Relaxed structures from a DFT study of Bi on Cu's site at the 1/2⟨110⟩ edge dislocation in Cu (Fm-3m)

They can include metastable forms and reference structures, such as a clean host or a free molecule. Learned potentials proposed many of the starting structures, and made any amorphous part.

The defect in the dipole's cell (BiCu743), relaxed in PBEsol with the first 500 atoms held:
744
Lattice="39.2928 0 0 0.0652 24.6673 2.1821 0 0 8.7284" pbc="T T T"
Cu 5.089 1.185 0.643
Cu 7.713 1.241 0.63
Cu 12.999 1.242 0.629
Cu 15.63 1.194 0.639
Cu 10.354 1.254 0.627
Cu 18.799 7.198 0.646
Cu 26.096 0.787 0.714
Cu 23.487 0.863 0.704
Cu 20.872 0.974 0.684
Cu 2.47 1.083 0.664
Cu 18.251 1.096 0.66
Cu 4.413 7.314 0.707
Cu 16.393 7.328 0.745
Cu 6.801 7.376 0.841
Cu 14.007 7.36 0.882
Cu 9.194 7.347 0.952
Cu 11.606 7.337 0.968
Cu 11.69 3.262 1.247
Cu 1.09 3.043 1.344
Cu 19.637 3.057 1.338
Cu 3.714 3.163 1.313
Cu 6.355 3.248 1.277
Cu 14.358 3.248 1.267
Cu 17.007 3.177 1.303
Cu 9.016 3.266 1.251
Cu 25.071 9.005 1.345
Cu 27.552 8.967 1.328
Cu 27.433 2.8 1.384
Cu 30.016 2.782 1.385
Cu 32.599 2.797 1.386
Cu 35.184 2.846 1.381
Cu 22.25 2.94 1.364
Cu 24.846 2.852 1.379
Cu 37.776 2.931 1.367
Cu 22.6 9.085 1.366
Cu 20.147 9.207 1.397
Cu 3.089 9.328 1.43
Cu 17.708 9.346 1.448
Cu 22.742 15.31 1.433
Cu 5.526 9.432 1.498
Cu 15.269 9.433 1.52
Cu 20.303 15.45 1.482
Cu 15.375 15.643 1.532
Cu 17.848 15.568 1.511
Cu 7.921 15.679 1.546
Cu 12.893 15.679 1.548
Cu 10.399 9.442 1.607
Cu 12.832 9.444 1.587
Cu 7.966 9.455 1.571
Cu 10.407 15.689 1.554
Cu 10.356 5.27 1.825
Cu 13.034 5.269 1.841
Cu 4.961 5.233 1.935
Cu 15.742 5.24 1.909
Cu 7.671 5.276 1.856
Cu 21.044 5.02 2.031
Cu 38.989 5.01 2.039
Cu 2.3 5.124 2.001
Cu 18.425 5.138 1.986
Cu 28.745 4.833 2.072
Cu 31.298 4.831 2.073
Cu 23.625 4.925 2.056
Cu 26.189 4.862 2.068
Cu 33.853 4.858 2.071
Cu 36.414 4.918 2.061
Cu 23.883 11.112 2.106
Cu 26.346 11.054 2.075
Cu 21.429 11.22 2.137
Cu 24.061 17.325 2.143
Cu 18.982 11.357 2.171
Cu 4.266 11.46 2.203
Cu 6.72 11.522 2.248
Cu 16.533 11.468 2.212
Cu 21.652 17.459 2.234
Cu 24.803 23.457 2.235
Cu 22.181 23.559 2.213
Cu 19.561 23.681 2.189
Cu 3.9 23.779 2.171
Cu 16.947 23.789 2.17
Cu 6.506 23.856 2.16
Cu 9.114 23.892 2.158
Cu 11.727 23.894 2.159
Cu 14.338 23.862 2.16
Cu 9.175 11.532 2.286
Cu 11.625 11.528 2.291
Cu 14.078 11.518 2.26
Cu 19.193 17.585 2.266
Cu 6.636 17.729 2.274
Cu 14.188 17.732 2.275
Cu 16.699 17.677 2.273
Cu 9.154 17.755 2.276
Cu 11.671 17.755 2.277
Cu 3.779 1.138 2.835
Cu 6.399 1.22 2.817
Cu 14.316 1.224 2.814
Cu 16.941 1.15 2.831
Cu 9.031 1.251 2.81
Cu 11.678 1.251 2.809
Cu 24.998 6.94 2.784
Cu 27.512 6.899 2.781
Cu 30.03 6.886 2.78
Cu 32.547 6.896 2.782
Cu 35.064 6.934 2.784
Cu 22.495 7.017 2.787
Cu 37.572 7.008 2.784
Cu 0.765 7.115 2.794
Cu 20.02 7.13 2.805
Cu 3.209 7.248 2.841
Cu 25.143 13.148 2.826
Cu 24.791 0.82 2.893
Cu 27.4 0.765 2.898
Cu 22.18 0.915 2.877
Cu 19.562 1.036 2.854
Cu 17.591 7.269 2.869
Cu 22.69 13.235 2.871
Cu 20.244 13.369 2.907
Cu 17.794 13.494 2.938
Cu 5.608 7.36 2.953
Cu 15.2 7.36 2.996
Cu 5.47 13.57 2.965
Cu 7.936 13.607 2.993
Cu 10.403 13.612 3.007
Cu 12.869 13.604 2.997
Cu 15.334 13.572 2.97
Cu 20.692 19.578 3.042
Cu 18.099 19.684 3.009
Cu 7.864 19.8 2.985
Cu 10.417 19.815 2.985
Cu 12.971 19.803 2.987
Cu 15.529 19.76 2.993
Cu 12.81 7.347 3.118
Cu 7.995 7.365 3.088
Cu 23.334 19.458 3.099
Cu 10.399 7.336 3.155
Cu 7.683 3.263 3.444
Cu 10.353 3.264 3.428
Cu 13.026 3.259 3.437
Cu 20.946 2.996 3.534
Cu 39.077 2.984 3.539
Cu 2.4 3.104 3.512
Cu 18.324 3.12 3.504
Cu 5.032 3.214 3.477
Cu 15.685 3.222 3.467
Cu 23.833 9.04 3.537
Cu 26.311 8.982 3.518
Cu 28.795 8.958 3.506
Cu 26.14 2.821 3.565
Cu 28.725 2.787 3.567
Cu 31.308 2.786 3.568
Cu 33.891 2.817 3.567
Cu 23.549 2.892 3.555
Cu 36.479 2.884 3.558
Cu 21.371 9.142 3.562
Cu 1.87 9.259 3.587
Cu 18.926 9.278 3.602
Cu 4.307 9.389 3.643
Cu 23.96 15.253 3.582
Cu 21.523 15.38 3.643
Cu 14.05 9.445 3.74
Cu 16.489 9.4 3.664
Cu 6.747 9.452 3.719
Cu 19.077 15.513 3.68
Cu 16.613 15.611 3.704
Cu 6.678 15.664 3.721
Cu 9.164 15.687 3.733
Cu 11.65 15.686 3.735
Cu 14.135 15.665 3.723
Cu 22.108 21.536 3.732
Cu 19.487 21.659 3.703
Cu 6.545 21.821 3.673
Cu 14.296 21.827 3.674
Cu 16.885 21.76 3.683
Cu 9.128 21.856 3.671
Cu 11.711 21.858 3.672
Cu 9.183 9.448 3.778
Cu 11.615 9.441 3.786
Cu 24.745 21.429 3.769
Cu 9.018 5.274 4.016
Cu 11.693 5.269 4.009
Cu 17.093 5.196 4.133
Cu 6.315 5.265 4.074
Cu 14.385 5.262 4.051
Cu 24.909 4.889 4.246
Cu 35.132 4.884 4.25
Cu 22.338 4.968 4.228
Cu 37.699 4.961 4.234
Cu 0.993 5.065 4.204
Cu 19.741 5.077 4.194
Cu 3.622 5.183 4.154
Cu 27.468 4.844 4.253
Cu 30.021 4.828 4.255
Cu 32.575 4.841 4.255
Cu 25.114 11.077 4.273
Cu 22.654 11.16 4.304
Cu 20.205 11.288 4.336
Cu 5.203 23.822 4.347
Cu 15.642 23.831 4.346
Cu 7.809 23.879 4.34
Cu 10.42 23.897 4.341
Cu 13.033 23.882 4.341
Cu 17.758 11.419 4.373
Cu 5.492 11.499 4.407
Cu 15.305 11.501 4.418
Cu 22.862 17.388 4.38
Cu 20.428 17.526 4.438
Cu 26.115 23.425 4.424
Cu 23.492 23.503 4.407
Cu 20.87 23.62 4.383
Cu 18.253 23.739 4.361
Cu 7.948 11.531 4.452
Cu 10.4 11.53 4.475
Cu 12.851 11.526 4.461
Cu 17.949 17.636 4.453
Cu 7.895 17.745 4.457
Cu 12.93 17.747 4.459
Cu 15.445 17.709 4.456
Cu 10.413 17.758 4.459
Cu 20.872 0.974 5.048
Cu 2.47 1.083 5.029
Cu 18.251 1.096 5.024
Cu 5.089 1.185 5.007
Cu 7.713 1.241 4.994
Cu 12.999 1.242 4.993
Cu 15.63 1.194 5.003
Cu 10.354 1.254 4.991
Cu 26.254 6.915 4.964
Cu 28.771 6.889 4.962
Cu 31.288 6.888 4.963
Cu 33.806 6.911 4.966
Cu 23.744 6.974 4.967
Cu 36.32 6.966 4.966
Cu 21.253 7.069 4.975
Cu 38.819 7.058 4.969
Cu 1.993 7.179 4.992
Cu 18.799 7.198 5.011
Cu 23.916 13.183 5.031
Cu 26.096 0.787 5.079
Cu 23.487 0.863 5.068
Cu 4.413 7.314 5.071
Cu 16.393 7.328 5.109
Cu 21.467 13.3 5.072
Cu 19.02 13.436 5.105
Cu 16.565 13.54 5.136
Cu 6.801 7.376 5.206
Cu 14.007 7.36 5.246
Cu 6.703 13.594 5.162
Cu 9.17 13.612 5.185
Cu 11.636 13.61 5.187
Cu 14.101 13.593 5.167
Cu 22.005 19.517 5.248
Cu 19.391 19.634 5.205
Cu 16.812 19.727 5.182
Cu 6.586 19.781 5.169
Cu 9.141 19.811 5.166
Cu 11.694 19.812 5.167
Cu 14.249 19.785 5.171
Cu 9.194 7.347 5.316
Cu 11.606 7.337 5.332
Cu 24.681 19.411 5.322
Cu 6.355 3.248 5.641
Cu 14.358 3.248 5.632
Cu 9.016 3.266 5.615
Cu 11.69 3.262 5.612
Cu 27.433 2.8 5.749
Cu 35.184 2.846 5.746
Cu 22.25 2.94 5.728
Cu 24.846 2.852 5.743
Cu 37.776 2.931 5.731
Cu 1.09 3.043 5.708
Cu 19.637 3.057 5.702
Cu 3.714 3.163 5.677
Cu 17.007 3.177 5.668
Cu 25.071 9.005 5.709
Cu 27.552 8.967 5.693
Cu 22.6 9.085 5.73
Cu 30.016 2.782 5.75
Cu 32.599 2.797 5.75
Cu 20.147 9.207 5.761
Cu 3.089 9.328 5.794
Cu 17.708 9.346 5.812
Cu 22.742 15.31 5.798
Cu 20.303 15.45 5.846
Cu 5.526 9.432 5.862
Cu 15.269 9.433 5.884
Cu 7.966 9.455 5.936
Cu 15.375 15.643 5.896
Cu 17.848 15.568 5.875
Cu 7.921 15.679 5.91
Cu 10.407 15.689 5.918
Cu 12.893 15.679 5.912
Cu 23.424 21.477 5.933
Cu 20.795 21.598 5.898
Cu 18.184 21.713 5.874
Cu 5.251 21.791 5.859
Cu 7.837 21.843 5.854
Cu 13.003 21.847 5.855
Cu 15.589 21.798 5.86
Cu 10.42 21.861 5.854
Cu 10.399 9.442 5.971
Cu 12.832 9.444 5.951
Cu 7.671 5.276 6.22
Cu 10.356 5.27 6.189
Cu 13.034 5.268 6.205
Cu 18.425 5.138 6.35
Cu 4.961 5.233 6.299
Cu 15.742 5.24 6.273
Cu 28.745 4.833 6.436
Cu 31.298 4.831 6.437
Cu 23.625 4.925 6.421
Cu 26.189 4.862 6.432
Cu 33.853 4.858 6.435
Cu 36.414 4.918 6.425
Cu 21.044 5.02 6.395
Cu 38.989 5.01 6.403
Cu 2.3 5.124 6.365
Cu 26.346 11.054 6.439
Cu 23.883 11.112 6.471
Cu 21.429 11.22 6.501
Cu 18.982 11.357 6.535
Cu 24.061 17.325 6.507
Cu 3.9 23.779 6.536
Cu 16.947 23.789 6.534
Cu 6.506 23.856 6.524
Cu 9.114 23.892 6.523
Cu 11.727 23.894 6.523
Cu 14.338 23.862 6.525
Cu 4.266 11.46 6.567
Cu 6.72 11.522 6.612
Cu 9.175 11.532 6.65
Cu 14.078 11.518 6.624
Cu 16.533 11.468 6.577
Cu 21.652 17.459 6.599
Cu 19.193 17.585 6.631
Cu 6.636 17.729 6.638
Cu 14.188 17.732 6.639
Cu 16.699 17.677 6.637
Cu 9.154 17.755 6.641
Cu 11.671 17.755 6.642
Cu 24.803 23.457 6.599
Cu 22.181 23.559 6.577
Cu 19.561 23.681 6.553
Cu 11.625 11.528 6.655
Cu 24.998 6.94 7.148
Cu 27.512 6.899 7.145
Cu 30.03 6.886 7.144
Cu 32.547 6.896 7.146
Cu 35.064 6.934 7.148
Cu 37.572 7.008 7.148
Cu 22.18 0.915 7.241
Cu 19.562 1.036 7.218
Cu 3.779 1.138 7.199
Cu 6.399 1.22 7.181
Cu 14.316 1.224 7.178
Cu 16.941 1.15 7.195
Cu 9.031 1.251 7.173
Cu 11.678 1.251 7.173
Cu 22.495 7.017 7.151
Cu 0.765 7.115 7.157
Cu 20.02 7.13 7.168
Cu 3.209 7.248 7.204
Cu 17.591 7.269 7.233
Cu 25.143 13.148 7.19
Cu 22.69 13.235 7.235
Cu 24.791 0.82 7.256
Cu 27.4 0.765 7.262
Cu 5.608 7.36 7.316
Cu 20.244 13.369 7.271
Cu 17.794 13.494 7.303
Cu 5.47 13.57 7.33
Cu 15.334 13.572 7.334
Cu 7.864 19.8 7.349
Cu 10.417 19.815 7.349
Cu 15.2 7.36 7.36
Cu 7.936 13.607 7.357
Cu 10.403 13.612 7.371
Cu 12.869 13.604 7.362
Cu 20.692 19.578 7.406
Cu 18.099 19.684 7.374
Cu 12.971 19.803 7.351
Cu 15.529 19.76 7.357
Cu 10.399 7.336 7.519
Cu 12.809 7.347 7.482
Cu 7.995 7.365 7.452
Cu 23.334 19.458 7.463
Cu 5.032 3.214 7.841
Cu 15.685 3.222 7.83
Cu 7.683 3.263 7.808
Cu 10.353 3.264 7.792
Cu 13.026 3.259 7.801
Cu 26.14 2.821 7.929
Cu 28.725 2.787 7.931
Cu 31.308 2.786 7.932
Cu 33.891 2.817 7.931
Cu 23.549 2.892 7.919
Cu 36.479 2.884 7.921
Cu 20.946 2.996 7.898
Cu 39.077 2.984 7.902
Cu 2.4 3.104 7.875
Cu 18.324 3.12 7.868
Cu 23.833 9.04 7.901
Cu 26.311 8.982 7.882
Cu 28.795 8.958 7.869
Cu 21.371 9.142 7.926
Cu 23.96 15.253 7.947
Cu 1.87 9.259 7.951
Cu 18.926 9.278 7.965
Cu 4.307 9.389 8.007
Cu 16.489 9.4 8.028
Cu 21.523 15.379 8.007
Cu 19.077 15.513 8.045
Cu 6.545 21.821 8.037
Cu 14.296 21.827 8.038
Cu 16.885 21.76 8.048
Cu 9.128 21.856 8.036
Cu 11.711 21.858 8.036
Cu 9.183 9.448 8.142
Cu 14.05 9.445 8.104
Cu 6.747 9.452 8.083
Cu 16.613 15.611 8.069
Cu 6.678 15.664 8.086
Cu 9.164 15.687 8.098
Cu 11.65 15.686 8.099
Cu 14.135 15.665 8.088
Cu 24.745 21.429 8.134
Cu 22.108 21.536 8.097
Cu 19.487 21.659 8.067
Cu 11.615 9.441 8.15
Cu 6.315 5.265 8.438
Cu 9.018 5.274 8.38
Cu 11.693 5.269 8.373
Cu 14.385 5.262 8.414
Cu 3.622 5.183 8.518
Cu 17.093 5.196 8.497
Cu 27.468 4.844 8.616
Cu 30.021 4.828 8.618
Cu 32.575 4.841 8.619
Cu 24.909 4.889 8.609
Cu 35.132 4.884 8.613
Cu 22.338 4.968 8.592
Cu 37.699 4.961 8.597
Cu 0.993 5.065 8.568
Cu 19.741 5.077 8.558
Cu 25.114 11.077 8.637
Cu 22.654 11.16 8.668
Cu 20.205 11.288 8.699
Cu 17.758 11.419 8.737
Cu 22.862 17.388 8.744
Cu 20.87 23.62 8.748
Cu 18.253 23.739 8.725
Cu 5.203 23.822 8.711
Cu 15.642 23.831 8.711
Cu 7.809 23.879 8.705
Cu 10.42 23.897 8.706
Cu 13.033 23.882 8.706
Cu 5.492 11.499 8.771
Cu 7.948 11.531 8.816
Cu 10.4 11.53 8.839
Cu 12.851 11.526 8.825
Cu 15.305 11.501 8.782
Cu 20.428 17.526 8.803
Cu 17.949 17.636 8.818
Cu 7.895 17.745 8.822
Cu 12.93 17.747 8.823
Cu 15.445 17.709 8.821
Cu 10.413 17.758 8.824
Cu 26.115 23.425 8.789
Cu 23.492 23.503 8.771
Cu 26.254 6.915 9.328
Cu 28.771 6.889 9.326
Cu 31.288 6.888 9.327
Cu 33.806 6.911 9.329
Cu 23.744 6.974 9.331
Cu 36.32 6.966 9.33
Cu 21.253 7.069 9.338
Cu 38.819 7.058 9.332
Cu 1.993 7.179 9.356
Cu 23.916 13.183 9.396
Cu 21.467 13.3 9.436
Cu 19.02 13.436 9.47
Cu 16.565 13.54 9.501
Cu 6.703 13.594 9.527
Cu 9.17 13.612 9.549
Cu 14.101 13.593 9.532
Cu 16.812 19.727 9.546
Cu 6.586 19.781 9.534
Cu 9.141 19.811 9.531
Cu 11.694 19.812 9.532
Cu 14.249 19.785 9.536
Cu 11.636 13.61 9.552
Cu 22.005 19.517 9.613
Cu 19.391 19.634 9.57
Cu 24.681 19.411 9.687
Cu 18.184 21.713 10.239
Cu 5.251 21.791 10.224
Cu 7.837 21.843 10.218
Cu 13.003 21.847 10.22
Cu 15.589 21.798 10.224
Cu 10.42 21.861 10.219
Cu 23.424 21.477 10.297
Cu 20.795 21.598 10.263
Cu 28.699 0.756 0.719
Cu 31.311 0.758 0.716
Cu 33.923 0.791 0.709
Cu 36.532 0.861 0.702
Cu 39.152 0.973 0.691
Cu 30.037 8.954 1.323
Cu 32.523 8.956 1.331
Cu 35.008 8.987 1.347
Cu 37.484 9.067 1.363
Cu 0.648 9.189 1.386
Cu 34.929 15.122 1.431
Cu 25.177 15.214 1.361
Cu 37.379 15.288 1.447
Cu 0.526 15.433 1.474
Cu 2.977 15.556 1.504
Cu 5.442 15.639 1.528
Cu 28.822 17.303 1.917
Cu 31.224 17.295 1.933
Cu 26.436 17.28 2.006
Cu 28.811 11.033 2.053
Cu 31.277 11.027 2.057
Cu 33.744 11.031 2.083
Cu 36.209 11.085 2.111
Cu 38.664 11.202 2.133
Cu 33.604 17.229 2.136
Cu 1.819 11.338 2.161
Cu 36.112 17.345 2.217
Cu 38.524 17.451 2.229
Cu 27.424 23.407 2.249
Cu 32.692 23.423 2.239
Cu 35.335 23.471 2.222
Cu 37.987 23.581 2.224
Cu 1.296 23.676 2.196
Cu 1.67 17.576 2.268
Cu 4.143 17.671 2.273
Cu 30.055 23.402 2.255
Cu 27.596 13.117 2.779
Cu 30.047 13.112 2.763
Cu 32.5 13.103 2.794
Cu 30.008 0.751 2.899
Cu 32.621 0.767 2.894
Cu 35.229 0.817 2.887
Cu 37.837 0.905 2.875
Cu 1.164 1.026 2.861
Cu 34.956 13.107 2.856
Cu 37.408 13.216 2.877
Cu 0.565 13.35 2.898
Cu 3.014 13.48 2.931
Cu 2.748 19.679 3.018
Cu 5.311 19.757 2.995
Cu 36.839 19.486 3.14
Cu 0.165 19.575 3.057
Cu 26.032 19.383 3.179
Cu 28.718 19.375 3.224
Cu 31.375 19.373 3.221
Cu 34.074 19.392 3.189
Cu 31.28 8.954 3.507
Cu 33.766 8.97 3.521
Cu 36.247 9.025 3.537
Cu 26.396 15.198 3.504
Cu 28.828 15.199 3.452
Cu 31.26 15.195 3.466
Cu 38.714 9.125 3.553
Cu 33.699 15.168 3.554
Cu 36.153 15.236 3.607
Cu 38.602 15.357 3.639
Cu 1.75 15.497 3.67
Cu 4.207 15.603 3.698
Cu 35.389 21.431 3.739
Cu 1.368 21.654 3.714
Cu 3.961 21.754 3.687
Cu 27.393 21.387 3.802
Cu 30.054 21.386 3.815
Cu 32.713 21.399 3.784
Cu 38.057 21.545 3.753
Cu 27.628 17.292 4.13
Cu 30.027 17.306 4.09
Cu 27.577 11.04 4.243
Cu 30.042 11.029 4.232
Cu 32.509 11.03 4.25
Cu 32.424 17.285 4.17
Cu 34.976 11.054 4.283
Cu 37.438 11.14 4.303
Cu 0.599 11.264 4.326
Cu 25.248 17.287 4.257
Cu 34.865 17.279 4.26
Cu 37.313 17.374 4.346
Cu 3.044 11.402 4.362
Cu 0.439 17.51 4.431
Cu 28.742 23.398 4.434
Cu 31.385 23.403 4.429
Cu 34.024 23.434 4.403
Cu 36.649 23.497 4.396
Cu 39.283 23.617 4.393
Cu 2.6 23.73 4.367
Cu 2.899 17.626 4.451
Cu 5.389 17.705 4.455
Cu 28.818 13.112 4.947
Cu 39.144 0.962 5.049
Cu 26.368 13.126 4.982
Cu 31.268 13.109 4.953
Cu 33.723 13.107 5.005
Cu 36.185 13.161 5.044
Cu 28.701 0.755 5.081
Cu 31.313 0.758 5.079
Cu 33.926 0.792 5.073
Cu 36.535 0.862 5.064
Cu 38.642 13.269 5.064
Cu 1.794 13.414 5.095
Cu 4.244 13.53 5.129
Cu 1.454 19.624 5.217
Cu 4.028 19.72 5.186
Cu 35.429 19.422 5.324
Cu 38.138 19.504 5.267
Cu 27.377 19.375 5.389
Cu 30.043 19.379 5.41
Cu 32.692 19.406 5.363
Cu 30.035 15.197 5.63
Cu 30.036 8.951 5.686
Cu 32.523 8.956 5.693
Cu 35.008 8.988 5.71
Cu 37.484 9.067 5.724
Cu 0.65 9.184 5.748
Cu 25.175 15.214 5.724
Cu 27.608 15.195 5.653
Cu 32.47 15.187 5.681
Cu 34.924 15.194 5.749
Cu 37.393 15.267 5.793
Cu 0.537 15.423 5.836
Cu 2.982 15.553 5.866
Cu 5.445 15.638 5.891
Cu 34.056 21.446 5.925
Cu 36.708 21.472 5.921
Cu 0.057 21.587 5.911
Cu 2.663 21.704 5.881
Cu 26.065 21.4 5.97
Cu 28.721 21.386 5.993
Cu 31.384 21.399 5.99
Cu 28.821 17.304 6.275
Cu 31.22 17.299 6.287
Cu 33.621 17.315 6.302
Cu 28.808 11.029 6.416
Cu 31.272 11.019 6.417
Cu 33.743 11.027 6.445
Cu 26.436 17.28 6.368
Cu 36.14 17.297 6.383
Cu 36.211 11.081 6.472
Cu 38.671 11.188 6.492
Cu 1.823 11.333 6.525
Cu 38.527 17.431 6.578
Cu 1.67 17.569 6.623
Cu 4.142 17.67 6.634
Cu 27.425 23.407 6.612
Cu 30.061 23.4 6.615
Cu 32.704 23.422 6.605
Cu 35.343 23.468 6.589
Cu 37.96 23.549 6.572
Cu 1.29 23.67 6.56
Cu 27.591 13.115 7.144
Cu 30.036 13.101 7.124
Cu 32.484 13.076 7.149
Cu 37.843 0.914 7.242
Cu 1.161 1.023 7.221
Cu 34.957 13.1 7.199
Cu 37.425 13.182 7.231
Cu 30.003 0.756 7.266
Cu 32.618 0.772 7.259
Cu 35.23 0.825 7.252
Cu 0.574 13.338 7.261
Cu 3.017 13.477 7.295
Cu 0.152 19.56 7.422
Cu 2.742 19.674 7.381
Cu 5.308 19.756 7.358
Cu 26.03 19.382 7.544
Cu 36.831 19.465 7.454
Cu 33.987 19.56 7.467
Cu 28.709 19.376 7.587
Cu 31.367 19.385 7.586
Cu 28.815 15.194 7.817
Cu 31.235 15.167 7.822
Cu 31.28 8.95 7.87
Cu 33.766 8.964 7.884
Cu 36.249 9.019 7.899
Cu 38.716 9.121 7.917
Cu 33.667 15.097 7.875
Cu 26.39 15.198 7.868
Cu 36.187 15.152 7.944
Cu 38.619 15.335 7.997
Cu 1.761 15.492 8.035
Cu 4.212 15.603 8.062
Cu 35.404 21.466 8.128
Cu 38.035 21.535 8.099
Cu 1.36 21.647 8.074
Cu 3.958 21.752 8.05
Cu 27.39 21.388 8.166
Cu 30.044 21.391 8.177
Cu 32.68 21.441 8.178
Cu 27.613 17.293 8.496
Cu 29.989 17.304 8.451
Cu 32.327 17.251 8.497
Cu 27.578 11.04 8.608
Cu 30.043 11.027 8.597
Cu 32.509 11.018 8.614
Cu 34.978 11.041 8.642
Cu 25.243 17.287 8.622
Bi 34.873 17.404 8.624
Cu 37.441 11.128 8.667
Cu 0.597 11.267 8.692
Cu 3.042 11.404 8.728
Cu 37.43 17.353 8.739
Cu 39.274 23.612 8.749
Cu 2.596 23.727 8.728
Cu 0.485 17.51 8.797
Cu 2.915 17.626 8.816
Cu 5.393 17.705 8.819
Cu 28.739 23.401 8.798
Cu 31.368 23.418 8.798
Cu 34.023 23.445 8.778
Cu 36.66 23.52 8.766
Cu 26.369 13.127 9.348
Cu 28.821 13.114 9.313
Cu 31.271 13.1 9.319
Cu 33.726 13.083 9.363
Cu 36.187 13.137 9.408
Cu 38.634 13.276 9.434
Cu 1.788 13.418 9.461
Cu 4.241 13.531 9.494
Cu 4.031 19.721 9.55
Cu 38.141 19.527 9.631
Cu 1.46 19.629 9.582
Cu 27.38 19.376 9.756
Cu 30.046 19.373 9.774
Cu 32.691 19.381 9.771
Cu 35.509 19.609 9.798
Cu 27.611 15.196 10.019
Cu 30.041 15.199 9.997
Cu 32.472 15.168 10.041
Cu 2.665 21.707 10.244
Cu 26.065 21.4 10.335
Cu 34.016 21.439 10.327
Cu 0.069 21.6 10.274
Cu 36.776 21.55 10.319
Cu 28.721 21.385 10.358
Cu 31.368 21.396 10.358
